Relaxed surfaces of Er4RuHg (F-43m)

Miller indices refer to the conventional cell with roughly a = 13.2 Å. A slab's termination, or an adsorbate's site, needn't be the most stable one. Unless it was free, the lattice is the bulk crystal's, which may come from another functional.

A (100) slab (32 Er, 8 Hg and 8 Ru atoms), relaxed in r2SCAN+rVV10 with the first 17 atoms held:
48
Lattice="9.3573 0 0 0 9.3573 0 0 0 27.7617" pbc="T T F"
Er 2.907 2.907 12.051
Er 6.45 2.907 12.051
Er 2.907 6.45 12.051
Er 6.45 6.45 12.051
Er 4.679 0 12.839
Er 0 1.867 13.371
Er 0 7.49 13.371
Ru 2.056 0 13.505
Ru 7.301 0 13.505
Hg 1.56 4.679 14.257
Hg 7.798 4.679 14.257
Er 4.679 4.679 14.556
Er 2.897 1.782 15.359
Er 6.461 1.782 15.359
Er 2.897 7.575 15.359
Er 6.461 7.575 15.359
Er 0 0 16.163
Hg 3.137 0 7.888
Hg 6.221 0 7.888
Er 0 0 8.129
Er 1.919 2.869 8.722
Er 7.438 2.869 8.722
Er 1.919 6.488 8.722
Er 7.438 6.488 8.722
Er 4.679 4.679 9.682
Hg 4.679 1.668 9.929
Hg 4.679 7.69 9.929
Ru 0 1.981 10.226
Ru 0 7.376 10.226
Er 1.862 0 10.797
Er 7.495 0 10.797
Er 0 4.679 11.103
Hg 0 3.079 16.464
Hg 0 6.278 16.464
Er 2.828 4.679 17.23
Er 6.529 4.679 17.23
Ru 4.679 2.553 17.381
Ru 4.679 6.804 17.381
Er 4.679 0 17.892
Er 1.851 1.908 18.677
Er 7.507 1.908 18.677
Er 1.851 7.449 18.677
Er 7.507 7.449 18.677
Er 0 4.679 19.617
Ru 2.531 4.679 19.757
Ru 6.826 4.679 19.757
Er 4.679 3.049 20.099
Er 4.679 6.308 20.099

A (111) slab (32 Er, 8 Hg and 8 Ru atoms), relaxed in r2SCAN+rVV10 with the first 20 atoms held:
48
Lattice="9.3573 0 0 -4.6786 8.1036 0 0 0 28.9486" pbc="T T F"
Er 0 3.345 11.767
Er -1.782 6.431 11.767
Er 1.782 6.431 11.767
Hg 1.56 0.9 13.496
Hg 7.798 0.9 13.496
Ru 0 5.402 13.524
Hg 4.679 6.303 13.496
Er 4.679 0.656 13.668
Er 2.907 3.724 13.668
Er 6.45 3.724 13.668
Er 0 3.247 15.28
Er -1.867 6.48 15.28
Er 1.867 6.48 15.28
Hg 0 0 16.042
Er 2.897 1.672 16.497
Er 6.461 1.672 16.497
Er 4.679 4.759 16.497
Ru -2.056 4.215 16.882
Ru 2.056 4.215 16.882
Ru 0 7.777 16.882
Er 1.823 1.053 7.684
Er 7.534 1.053 7.684
Er 4.679 5.998 7.684
Hg 4.679 2.701 8.419
Er -1.836 4.343 8.9
Er 1.836 4.343 8.9
Er 0 7.522 8.9
Ru 0 2.368 9.185
Ru -2.628 6.92 9.185
Ru 2.628 6.92 9.185
Er 0 0 10.62
Er 2.904 1.677 10.79
Er 6.453 1.677 10.79
Er 4.679 4.75 10.79
Er 0 5.402 18.206
Er 0 2.002 18.457
Er -2.945 7.103 18.457
Er 2.945 7.103 18.457
Er 4.679 0.682 19.423
Er 2.93 3.711 19.423
Er 6.428 3.711 19.423
Hg 0 3.621 20.949
Hg -1.543 6.293 20.949
Hg 1.543 6.293 20.949
Ru 4.679 2.701 21.14
Er 1.969 1.137 21.328
Er 7.388 1.137 21.328
Er 4.679 5.83 21.328

A (331) slab (64 Er, 16 Hg and 16 Ru atoms), relaxed in r2SCAN+rVV10 with the first 37 atoms held:
96
Lattice="9.3573 0 0 4.6786 20.3937 0 0 0 27.4235" pbc="T T F"
Hg 3.119 4.293 11.688
Hg 6.238 4.293 11.688
Er 7.575 16.765 11.724
Er 11.139 16.765 11.724
Er 9.357 4.002 11.756
Er 9.357 12.024 11.784
Er 2.897 10.069 12.157
Er 6.461 10.069 12.157
Er 1.867 1.285 12.397
Er 7.49 1.285 12.397
Er 6.45 13.547 12.494
Er 12.265 13.547 12.494
Er 1.771 6.846 12.906
Er 7.586 6.846 12.906
Er 9.357 19.626 12.881
Ru 6.735 18.978 13.033
Ru 11.98 18.978 13.033
Ru 4.679 8.457 13.401
Er 4.679 16.392 13.643
Hg 4.679 2.504 13.712
Hg 9.357 9.302 13.712
Er 9.357 14.721 14.037
Er 4.679 5.8 14.221
Ru 9.357 1.887 14.368
Hg 7.798 11.807 14.724
Hg 10.917 11.807 14.724
Er 1.782 3.885 14.76
Er 7.575 3.885 14.76
Er 4.679 11.516 14.792
Er 4.679 19.537 14.82
Er 7.575 17.582 15.193
Er 11.139 17.582 15.193
Er 2.812 8.798 15.433
Er 6.546 8.798 15.433
Er 2.907 0.667 15.53
Er 6.45 0.667 15.53
Er 9.357 6.746 15.917
Hg 9.357 8.196 7.829
Er 4.679 19.672 7.982
Er 9.357 11.309 8.236
Ru 4.679 6.952 8.489
Er 2.911 9.144 8.713
Er 6.447 9.144 8.713
Er 4.679 4.364 8.861
Er 9.357 16.842 8.873
Hg 6.262 17.15 8.883
Hg 12.452 17.15 8.883
Er 1.766 2.573 9.16
Er 7.591 2.573 9.16
Er 7.442 14.105 9.306
Er 11.273 14.105 9.306
Er 1.86 6.066 9.43
Er 7.497 6.066 9.43
Er 4.679 12.045 9.898
Ru 7.32 11.393 9.967
Ru 11.395 11.393 9.967
Er 7.51 19.759 10.028
Er 11.205 19.759 10.028
Ru 9.357 0.851 10.082
Hg 4.679 1.734 10.564
Er 9.357 8.879 10.642
Hg 4.679 15.225 10.678
Er 4.679 7.162 11.031
Ru 9.357 14.834 11.051
Er 4.679 18.701 11.255
Er 6.484 14.422 15.969
Er 12.231 14.422 15.969
Ru 2.52 6.136 16.318
Ru 6.838 6.136 16.318
Ru 9.357 15.769 16.643
Hg 4.679 16.789 16.768
Er 4.679 3.197 16.858
Hg 9.357 9.852 16.921
Er 9.357 1.78 17.002
Er 9.357 12.978 17.059
Ru 4.679 9.364 17.568
Hg 6.244 19.306 17.641
Hg 12.47 19.306 17.641
Er 4.679 6.483 17.736
Er 9.357 19.351 17.727
Er 2.923 11.392 17.871
Er 6.434 11.392 17.871
Er 1.746 4.494 18.334
Er 7.611 4.494 18.334
Er 1.989 8.108 18.423
Er 7.368 8.108 18.423
Ru 7.277 13.933 18.544
Ru 11.437 13.933 18.544
Er 7.506 16.557 18.519
Er 11.209 16.557 18.519
Er 4.679 14.29 18.993
Er 2.34 1.332 19.262
Er 7.017 1.332 19.262
Ru 9.357 2.767 19.428
Hg 4.679 3.547 19.625
Er 9.357 13.824 20.175

A (311) slab (48 Er, 12 Hg and 12 Ru atoms), relaxed in r2SCAN+rVV10 with the first 26 atoms held:
72
Lattice="9.3573 0 0 -4.6786 15.5173 0 0 0 27.1225" pbc="T T F"
Er 0 1.753 11.503
Er 4.679 4.802 11.63
Er 0 6.717 11.945
Ru 2.622 6.433 12.547
Ru 6.735 6.433 12.547
Er -1.771 9.683 12.472
Er 1.771 9.683 12.472
Er 4.679 11.621 12.514
Hg 0 15.047 12.562
Ru 4.679 14.277 13.03
Er 4.679 8.179 13.222
Er 1.782 4.031 13.465
Er 7.575 4.031 13.465
Hg 4.679 2.351 13.892
Er 1.867 0.563 14.028
Er 7.49 0.563 14.028
Er -1.771 12.887 13.982
Er 1.771 12.887 13.982
Ru 0 2.48 14.783
Er 4.679 5.3 14.951
Er -1.782 7.254 14.984
Er 1.782 7.254 14.984
Hg -3.119 10.345 15.222
Hg 3.119 10.345 15.222
Er 0 10.217 15.493
Er 4.679 13.266 15.62
Er 0 12.511 7.543
Er 4.679 13.545 7.895
Er 4.679 3.096 8.411
Er 1.725 0.933 8.466
Er 7.632 0.933 8.466
Ru -2.086 13.737 8.612
Ru 2.086 13.737 8.612
Hg 0 6.811 9.02
Ru 4.679 5.373 9.068
Er -2.795 11.14 9.519
Er 2.795 11.14 9.519
Er 0 15.352 9.471
Hg 0 9.649 9.819
Er 1.864 4.398 9.886
Er 7.493 4.398 9.886
Er 2.996 7.56 10.027
Er 6.362 7.56 10.027
Ru 4.679 9.59 10.833
Er 0 12.399 10.972
Er -2.898 14.274 11.05
Er 2.898 14.274 11.05
Hg 3.072 1.914 11.238
Hg 6.285 1.914 11.238
Er 0 15.191 15.978
Er 2.952 2.678 16.408
Er 6.405 2.678 16.408
Er 0 4.659 16.441
Hg 4.679 7.915 16.603
Ru -2.711 14.865 16.869
Ru 2.711 14.865 16.869
Ru 0 7.589 17.041
Er 0 1.21 17.136
Er -1.717 12.462 17.48
Er 1.717 12.462 17.48
Hg 4.679 10.961 17.8
Er 2.83 5.782 17.886
Er 6.528 5.782 17.886
Er -2.117 9.101 17.995
Er 2.117 9.101 17.995
Ru 0 10.535 18.217
Er 4.679 13.869 18.725
Er 2.974 0.404 18.968
Er 6.384 0.404 18.968
Hg 1.516 3.227 18.996
Hg 7.841 3.227 18.996
Er 4.679 3.299 19.402

A (511) slab (64 Er, 16 Hg and 16 Ru atoms), relaxed in r2SCAN+rVV10 with the first 43 atoms held:
96
Lattice="9.3573 0 0 -4.6786 24.3109 0 0 0 24.6986" pbc="T T F"
Er -2.897 18.995 10.338
Er 2.897 18.995 10.338
Er 4.679 11.019 10.702
Ru 4.679 13.724 10.775
Er 4.679 4.147 10.949
Er 0 6.088 10.945
Hg 3.119 1.201 11.036
Hg 6.238 1.201 11.036
Er 1.771 9.101 10.978
Er 7.586 9.101 10.978
Hg 0 17.408 11.036
Er 0 1.119 11.324
Er -2.897 22.424 11.308
Er 2.897 22.424 11.308
Er -2.812 15.666 11.463
Er 2.812 15.666 11.463
Ru 2.622 5.907 11.586
Ru 6.735 5.907 11.586
Er 0 20.491 11.597
Er -1.771 12.509 11.942
Er 1.771 12.509 11.942
Ru 4.679 17.681 11.894
Er 4.679 7.74 11.965
Hg 0 23.41 12.733
Er 1.782 3.688 12.885
Er 7.575 3.688 12.885
Er 4.679 20.023 13.248
Ru 4.679 22.728 13.321
Er 4.679 13.151 13.496
Er 0 15.092 13.492
Er -1.771 18.105 13.525
Er 1.771 18.105 13.525
Hg 4.679 2.101 13.582
Hg 3.119 10.205 13.582
Hg 6.238 10.205 13.582
Er 1.782 7.117 13.855
Er 7.575 7.117 13.855
Er 0 10.123 13.87
Er 1.867 0.359 14.01
Er 7.49 0.359 14.01
Er 4.679 5.184 14.143
Ru -2.622 14.911 14.133
Ru 2.622 14.911 14.133
Er 2.834 9.987 7.911
Er 6.523 9.987 7.911
Hg 0 5.604 8.049
Er 4.679 1.874 8.116
Ru 4.679 4.241 8.342
Er 0 19.617 8.293
Er 4.679 20.994 8.311
Er -2.959 24.002 8.411
Er 2.959 24.002 8.411
Hg 0 8.537 8.557
Hg -1.591 16.539 8.654
Hg 1.591 16.539 8.654
Er 2.877 13.501 8.832
Er 6.48 13.501 8.832
Er 4.679 16.56 8.834
Er 2.969 6.574 8.925
Er 6.389 6.574 8.925
Ru -2.031 21.38 9.075
Ru 2.031 21.38 9.075
Er 0 11.497 9.179
Er 1.859 3.403 9.306
Er 7.498 3.403 9.306
Ru 4.679 8.748 9.285
Er 0 23.097 9.552
Hg 0 14.351 10.185
Ru 0 2.381 14.528
Er 4.679 16.765 14.454
Er -1.799 21.594 14.494
Er 1.799 21.594 14.494
Er -1.753 12.645 15.393
Er 1.753 12.645 15.393
Hg 4.679 8.003 15.486
Er 0 4.678 15.689
Ru 0 7.379 16.043
Hg 4.679 11.176 16.024
Hg -3.132 19.19 15.972
Hg 3.132 19.19 15.972
Er 2.838 2.609 16.054
Er 6.519 2.609 16.054
Er 4.679 22.198 16.12
Er -1.752 16.248 16.269
Er 1.752 16.248 16.269
Er 0 19.377 16.338
Er 0 23.839 16.259
Er 4.679 14.218 16.414
Er 1.878 9.391 16.53
Er 7.48 9.391 16.53
Ru -2.515 23.991 16.46
Ru 2.515 23.991 16.46
Ru 0 11.212 16.671
Er 2.679 6.147 16.903
Er 6.679 6.147 16.903
Er 0 1.09 17.067

A (110) slab (48 Er, 12 Hg and 12 Ru atoms), relaxed in r2SCAN+rVV10 with the first 24 atoms held:
72
Lattice="9.3573 0 0 0 13.2332 0 0 0 27.7563" pbc="T T F"
Hg 4.679 2.205 12.319
Er 1.771 6.617 12.53
Er 7.586 6.617 12.53
Er 2.897 9.925 12.541
Er 6.461 9.925 12.541
Er 0 11.913 12.626
Ru 0 1.454 12.815
Ru 4.679 8.071 13.381
Er 4.679 5.296 13.571
Er 2.907 0 13.666
Er 6.45 0 13.666
Er 1.782 3.308 13.656
Er 7.575 3.308 13.656
Hg 0 8.822 13.878
Er 0 0.788 15.438
Er 4.679 2.505 15.438
Ru 2.622 5.163 15.438
Ru 6.735 5.163 15.438
Er 0 5.828 15.438
Er 2.812 7.937 15.438
Er 6.546 7.937 15.438
Er 4.679 10.728 15.438
Hg 1.56 11.028 15.438
Hg 7.798 11.028 15.438
Er 1.737 3.302 7.917
Er 7.62 3.302 7.917
Hg 0 9.041 7.893
Er 2.769 0.007 8.044
Er 6.588 0.007 8.044
Er 4.679 5.063 8.089
Ru 4.679 7.628 8.225
Ru 0 1.549 8.57
Er 1.878 6.642 8.942
Er 7.479 6.642 8.942
Hg 4.679 2.109 9.027
Er 2.957 9.797 8.993
Er 6.401 9.797 8.993
Er 0 11.954 9.044
Ru 2.115 11.805 10.573
Ru 7.242 11.805 10.573
Er 0 4.183 10.747
Er 1.847 1.382 10.775
Er 7.511 1.382 10.775
Hg 3.076 4.405 10.775
Hg 6.282 4.405 10.775
Er 4.679 7.335 10.777
Er 0 9.022 10.79
Er 4.679 12.444 10.804
Hg 0 8.758 17.027
Er 1.765 3.22 17.195
Er 7.592 3.22 17.195
Er 4.679 5.228 17.246
Er 2.953 13.223 17.285
Er 6.405 13.223 17.285
Ru 4.679 7.891 17.828
Er 0 11.855 18.015
Er 1.865 6.559 18.155
Er 7.492 6.559 18.155
Er 2.85 9.882 18.383
Er 6.507 9.882 18.383
Ru 0 1.541 18.554
Hg 4.679 2.109 18.597
Ru 2.09 12.083 19.74
Ru 7.267 12.083 19.74
Er 0 4.086 19.869
Hg 3.104 4.4 19.949
Hg 6.254 4.4 19.949
Er 4.679 7.09 20.241
Er 4.679 12.257 20.204
Er 1.981 1.4 20.324
Er 7.376 1.4 20.324
Er 0 11.448 21.197

A (531) slab (80 Er, 20 Hg and 20 Ru atoms), relaxed in r2SCAN+rVV10 with the first 47 atoms held:
120
Lattice="16.2073 0 0 -2.7012 15.9806 0 0 0 26.4455" pbc="T T F"
Er 11.827 9.181 11.248
Er 1.029 13.219 11.262
Hg 12.606 3.957 11.501
Er 2.156 0.364 11.577
Er 1.679 3.689 11.552
Er 7.075 7.718 11.581
Ru 6.59 13.276 11.73
Er 9.132 14.198 11.795
Er 5.402 10.778 12.018
Ru -1.514 13.773 12.001
Er -1.029 8.697 12.114
Er 8.76 10.736 12.095
Hg 5.402 0 12.247
Hg -0.9 5.327 12.247
Ru 8.104 5.313 12.272
Er 4.746 5.244 12.399
Er 15.129 2.004 12.47
Er 6.046 15.763 12.647
Er 7.026 2.834 12.922
Er 11.827 12.292 12.942
Hg 12.606 6.697 12.992
Er 2.058 10.263 12.966
Ru 11.132 15.579 12.984
Er 1.679 6.8 13.245
Er 11.834 1.347 13.499
Er 3.724 13.29 13.485
Hg 4.502 8.066 13.738
Er 10.259 4.474 13.814
Er 9.782 7.798 13.789
Er -1.029 11.828 13.817
Ru 1.187 1.405 13.967
Er 3.73 2.327 14.032
Ru 9.291 1.902 14.238
Er 0.656 14.846 14.332
Er 13.506 14.887 14.255
Er 7.075 12.807 14.35
Hg 13.506 4.109 14.484
Ru 0 9.423 14.509
Hg 7.203 9.436 14.484
Er 12.85 9.354 14.635
Er 7.026 6.113 14.707
Er 0.644 3.892 14.883
Er 6.425 0.421 15.179
Ru 5.729 3.708 15.221
Er -1.078 6.943 15.158
Hg 4.502 10.806 15.229
Er 10.161 14.372 15.202
Er 3.947 15.444 7.456
Er 14.953 0.236 7.676
Hg 2.923 8.206 7.925
Ru 5.596 13.771 7.865
Er 12.754 9.406 7.989
Hg 12.644 12.974 8.146
Er 5.983 7.628 8.231
Er 4.427 11.037 8.329
Er 11.424 4.321 8.493
Er 2.202 1.971 8.576
Ru 11.256 7.304 8.764
Hg 9.9 14.446 8.846
Er -1.042 14.539 8.913
Er 9.176 9.076 9.033
Er 3.636 5.226 9.188
Er 7.008 15.609 9.227
Er 15.258 3.581 9.303
Er 0.942 10.283 9.315
Er 7.481 12.249 9.321
Hg 1.704 15.789 9.413
Ru -1.381 8.916 9.563
Ru 0.033 1.128 9.747
Ru 6.47 9.622 9.697
Er 0.665 6.825 9.814
Er 7.153 4.557 9.878
Er 13.493 6.584 9.938
Hg 7.161 1.277 10.042
Hg 10.715 11.681 9.983
Er 12.824 1.239 10.204
Er 4.3 13.8 10.25
Er 14.119 11.561 10.448
Hg 4.495 2.666 10.687
Er 3.74 8.341 10.714
Ru 3.052 11.236 10.689
Er 10.152 6.255 10.841
Er 12.437 14.773 10.753
Er 9.742 2.724 11.073
Er 9.81 10.923 15.543
Er 14.457 1.515 15.792
Er 3.619 5.382 15.786
Er 2.151 8.536 15.954
Er 1.698 11.843 16.043
Hg 12.705 12.054 15.973
Er 7.066 15.842 15.96
Er 11.709 6.447 16.217
Er 8.098 3.048 16.344
Ru 9.204 5.552 16.308
Er 1.64 0.899 16.529
Er 11.315 2.953 16.526
Hg -0.912 13.543 16.616
Hg 5.398 8.191 16.893
Er -1.051 10.194 16.937
Ru 8.432 13.374 16.935
Er 4.764 13.533 16.865
Ru 1.036 5.987 16.979
Er 8.694 8.011 17.14
Hg 12.561 14.971 17.245
Er 4.708 2.404 17.328
Ru 13.758 7.652 17.279
Er 14.541 4.736 17.43
Er 6.938 10.964 17.396
Er 6.417 5.428 17.735
Er 1.673 14.832 17.661
Hg 7.222 0.484 17.957
Er 11.872 9.406 18.021
Ru 9.413 10.432 18.132
Er 9.482 15.783 18.082
Er 10.694 12.656 18.249
Er 1.655 3.937 18.269
Ru 1.539 9.543 18.268
Er 3.668 10.662 18.501
Er 3.079 7.202 18.662
Er -0.294 7.559 18.84

A (210) slab (64 Er, 16 Hg and 16 Ru atoms), relaxed in r2SCAN+rVV10 with the first 34 atoms held:
96
Lattice="13.2332 0 0 -6.6166 14.7951 0 0 0 27.1161" pbc="T T F"
Hg 2.205 2.959 11.585
Ru -1.454 11.186 11.607
Er 0 8.158 11.719
Er 1.32 11.246 11.787
Er 7.405 1.48 12.079
Er 12.445 1.48 12.079
Er 7.937 6.508 12.37
Er 6.617 9.596 12.438
Ru 5.163 6.568 12.55
Hg 2.205 0 12.572
Er 0 4.798 12.839
Er 3.308 8.525 12.784
Ru 1.454 13.787 12.908
Er -1.32 13.607 12.968
Er 9.925 3.733 13.206
Hg 4.411 1.973 13.558
Hg -2.205 6.904 13.558
Er -4.112 11.836 13.558
Er 4.112 11.836 13.558
Er 3.308 5.144 13.911
Er -1.32 10.065 14.148
Ru 1.454 9.885 14.208
Er 9.925 0.353 14.333
Er 6.617 4.079 14.277
Hg 8.822 8.877 14.544
Ru 11.779 2.309 14.566
Er 1.32 2.369 14.746
Er 6.617 14.076 14.678
Er 0.788 7.398 15.038
Er 5.828 7.398 15.038
Er 1.32 12.427 15.329
Er 6.617 0.719 15.397
Hg 8.822 5.918 15.531
Ru -1.454 12.486 15.509
Er 9.51 0.304 7.867
Hg 10.758 5.067 7.902
Er -3.161 8.117 8.139
Er 5.418 13.018 8.295
Er 3.151 3.381 8.405
Er 0.178 6.929 8.475
Ru -5.268 12.843 8.554
Ru 4.91 4.911 8.774
Hg 2.263 12.037 8.84
Er 6.512 2.461 8.897
Er 7.765 5.492 8.878
Er -0.654 10.322 9.194
Er 7.467 10.399 9.213
Er 1.358 0.544 9.433
Ru 11.737 0.72 9.365
Er -0.165 3.63 9.468
Hg 2.23 8.892 9.752
Er 9.904 2.711 9.931
Ru 8.202 7.898 9.947
Er 5.304 7.612 9.965
Er 0.102 13.763 10.029
Er -3.305 12.641 10.272
Hg 4.386 0.945 10.478
Er 2.53 5.86 10.592
Hg 4.538 10.822 10.566
Er -2.492 5.997 10.671
Er 3.418 14.069 11.003
Ru 7.997 3.98 11.177
Er 5.235 4.135 11.268
Er 6.685 12.917 11.323
Er -3.288 9.277 11.437
Er -3.303 14.44 15.669
Er -1.343 4.733 15.849
Er 6.531 10.652 15.865
Ru 1.462 5.011 16.127
Er 3.279 9.592 16.217
Er 4.106 2.95 16.482
Er 9.133 3.019 16.5
Hg -2.167 7.894 16.548
Hg 4.499 12.89 16.56
Er -3.403 11.118 16.71
Ru 1.539 0.986 17.148
Er 11.91 1.291 17.139
Er -0.15 10.015 17.237
Hg 8.824 0.045 17.367
Er 3.357 6.348 17.421
Ru 5.517 8.386 17.463
Er 6.512 5.288 17.595
Er 8.223 8.257 17.714
Er -5.873 13.306 17.981
Er -0.818 13.282 17.967
Er -0.146 6.384 18.22
Hg 2.181 11.818 18.176
Er 1.166 3.378 18.29
Ru -1.656 3.95 18.346
Ru 7.651 10.737 18.428
Er 6.765 1.965 18.624
Er 9.769 5.406 18.763
Er 3.386 0.684 19.004
Er 5.048 10.439 19.016
Hg 4.19 3.759 19.257
Er -3.619 11.244 19.912

A (331) slab (64 Er, 16 Hg and 16 Ru atoms), relaxed in r2SCAN+rVV10 with the first 41 atoms held:
96
Lattice="9.3573 0 0 4.6786 20.3937 0 0 0 27.0985" pbc="T T F"
Er 1.782 3.885 11.399
Er 7.575 3.885 11.399
Er 4.679 11.516 11.431
Hg 7.798 11.807 11.363
Hg 10.917 11.807 11.363
Er 4.679 19.537 11.459
Er 7.575 17.582 11.832
Er 11.139 17.582 11.832
Er 2.812 8.798 12.072
Er 6.546 8.798 12.072
Er 2.907 0.667 12.169
Er 6.45 0.667 12.169
Er 9.357 6.746 12.556
Er 6.45 14.36 12.581
Er 12.265 14.36 12.581
Ru 2.622 6.098 12.708
Ru 6.735 6.098 12.708
Ru 9.357 15.97 13.076
Er 4.679 3.511 13.318
Hg 9.357 10.018 13.387
Hg 4.679 16.816 13.387
Er 9.357 1.841 13.712
Er 9.357 13.314 13.896
Ru 4.679 9.4 14.043
Er 2.897 11.398 14.435
Er 6.461 11.398 14.435
Hg 6.238 19.32 14.399
Hg 12.476 19.32 14.399
Er 4.679 6.657 14.495
Er 9.357 19.029 14.467
Er 1.782 4.702 14.868
Er 7.575 4.702 14.868
Er 7.49 16.312 15.108
Er 11.224 16.312 15.108
Er 7.586 8.18 15.205
Er 11.128 8.18 15.205
Er 2.907 1.48 15.617
Er 6.45 1.48 15.617
Er 4.679 14.26 15.591
Ru 7.301 13.612 15.744
Ru 11.414 13.612 15.744
Er 4.679 6.777 7.659
Er 4.679 18.821 7.863
Ru 9.357 14.441 8.188
Er 7.625 16.654 8.401
Er 11.09 16.654 8.401
Er 9.357 11.854 8.543
Er 9.357 3.946 8.554
Hg 3.094 4.257 8.563
Hg 6.263 4.257 8.563
Er 2.913 10.071 8.833
Er 6.444 10.071 8.833
Er 1.905 1.191 8.985
Er 7.452 1.191 8.985
Er 6.561 13.56 9.104
Er 12.154 13.56 9.104
Ru 6.664 18.853 9.618
Ru 12.05 18.853 9.618
Er 9.357 19.539 9.58
Er 1.846 6.868 9.698
Er 7.511 6.868 9.698
Ru 4.679 8.355 9.759
Hg 9.357 9.236 10.248
Er 4.679 16.418 10.198
Hg 4.679 2.323 10.345
Ru 9.357 1.963 10.721
Er 9.357 14.674 10.721
Er 4.679 5.815 10.929
Ru 9.357 2.892 16.287
Hg 4.679 3.914 16.265
Er 9.357 10.765 16.478
Hg 4.679 17.361 16.613
Er 9.357 0.112 16.73
Er 4.679 9.311 16.676
Hg 3.081 6.466 17.343
Hg 6.277 6.466 17.343
Er 9.357 14.051 17.338
Ru 9.357 16.88 17.268
Er 9.357 6.443 17.413
Er 7.603 18.895 17.573
Er 11.111 18.895 17.573
Er 2.956 12.078 17.9
Er 6.401 12.078 17.9
Er 6.649 15.607 18.09
Er 12.066 15.607 18.09
Ru 2.103 1.017 18.203
Ru 7.254 1.017 18.203
Er 1.859 3.635 18.207
Er 7.498 3.635 18.207
Er 4.679 1.514 18.819
Er 2.311 8.946 18.895
Er 7.046 8.946 18.895
Ru 4.679 10.323 19.08
Hg 9.357 11.253 19.234
Hg 4.679 4.694 19.26
Er 9.357 0.908 19.845

A (511) slab (64 Er, 16 Hg and 16 Ru atoms), relaxed in r2SCAN+rVV10 with the first 43 atoms held:
96
Lattice="9.3573 0 0 -4.6786 24.3109 0 0 0 25.3152" pbc="T T F"
Er 2.907 2.798 10.826
Er 6.45 2.798 10.826
Er 4.679 22.155 10.797
Er 0 24.096 10.794
Hg 4.679 11.105 10.884
Hg -3.119 19.209 10.884
Hg 3.119 19.209 10.884
Er -1.782 16.121 11.157
Er 1.782 16.121 11.157
Er 0 19.127 11.172
Er 1.867 9.363 11.311
Er 7.49 9.363 11.311
Er 4.679 14.188 11.445
Ru -2.622 23.915 11.434
Ru 2.622 23.915 11.434
Ru 0 11.378 11.742
Er 0 1.437 11.813
Er 2.907 6.206 11.79
Er 6.45 6.206 11.79
Hg 4.679 17.108 12.582
Er -1.782 21.696 12.733
Er 1.782 21.696 12.733
Er 0 13.721 13.097
Ru 0 16.425 13.17
Er 0 6.848 13.344
Er 4.679 8.789 13.34
Hg 1.56 3.902 13.431
Hg 7.798 3.902 13.431
Er 2.907 11.802 13.373
Er 6.45 11.802 13.373
Hg 4.679 20.109 13.431
Er 2.897 0.814 13.703
Er 6.461 0.814 13.703
Er 4.679 3.82 13.719
Er -1.867 18.367 13.858
Er 1.867 18.367 13.858
Ru 2.056 8.608 13.981
Ru 7.301 8.608 13.981
Er 4.679 23.192 13.992
Er -2.907 15.21 14.337
Er 2.907 15.21 14.337
Ru 0 20.382 14.289
Er 0 10.441 14.36
Er 1.833 3.683 7.758
Er 7.524 3.683 7.758
Er 4.679 19.914 7.977
Er 4.679 13.426 8.083
Er 0 14.708 8.209
Ru 4.679 22.288 8.203
Er -1.719 17.735 8.265
Er 1.719 17.735 8.265
Hg 4.679 2.096 8.474
Hg 3.093 10.278 8.478
Hg 6.264 10.278 8.478
Er 1.892 7.204 8.586
Er 7.465 7.204 8.586
Er 1.721 0.302 8.799
Er 7.637 0.302 8.799
Er 0 10.238 8.781
Ru -2.634 15.107 8.89
Ru 2.634 15.107 8.89
Er 4.679 5.154 9.031
Ru 0 2.456 9.152
Er -1.879 21.437 9.2
Er 1.879 21.437 9.2
Er 4.679 16.809 9.397
Hg 4.679 8.037 10.043
Er -1.874 12.737 10.234
Er 1.874 12.737 10.234
Ru 0 7.624 10.301
Er 0 4.811 10.523
Er 2.923 6.337 15.222
Er 6.434 6.337 15.222
Hg 0 1.711 15.338
Er 0 22.676 15.53
Hg -1.586 12.949 15.847
Hg 1.586 12.949 15.847
Ru 4.679 1.069 15.887
Hg 0 4.858 15.876
Er 0 15.918 15.942
Er -2.851 20.612 15.903
Er 2.851 20.612 15.903
Er 4.679 17.531 16.062
Er 2.906 9.895 16.16
Er 6.451 9.895 16.16
Er 4.679 13.038 16.211
Ru -2.169 17.723 16.323
Ru 2.169 17.723 16.323
Er 2.8 3.086 16.381
Er 6.557 3.086 16.381
Er 0 7.862 16.388
Ru 4.679 4.907 16.51
Er -2.677 24.144 16.745
Er 2.677 24.144 16.745
Er 0 19.13 16.886
Hg 0 10.802 17.318
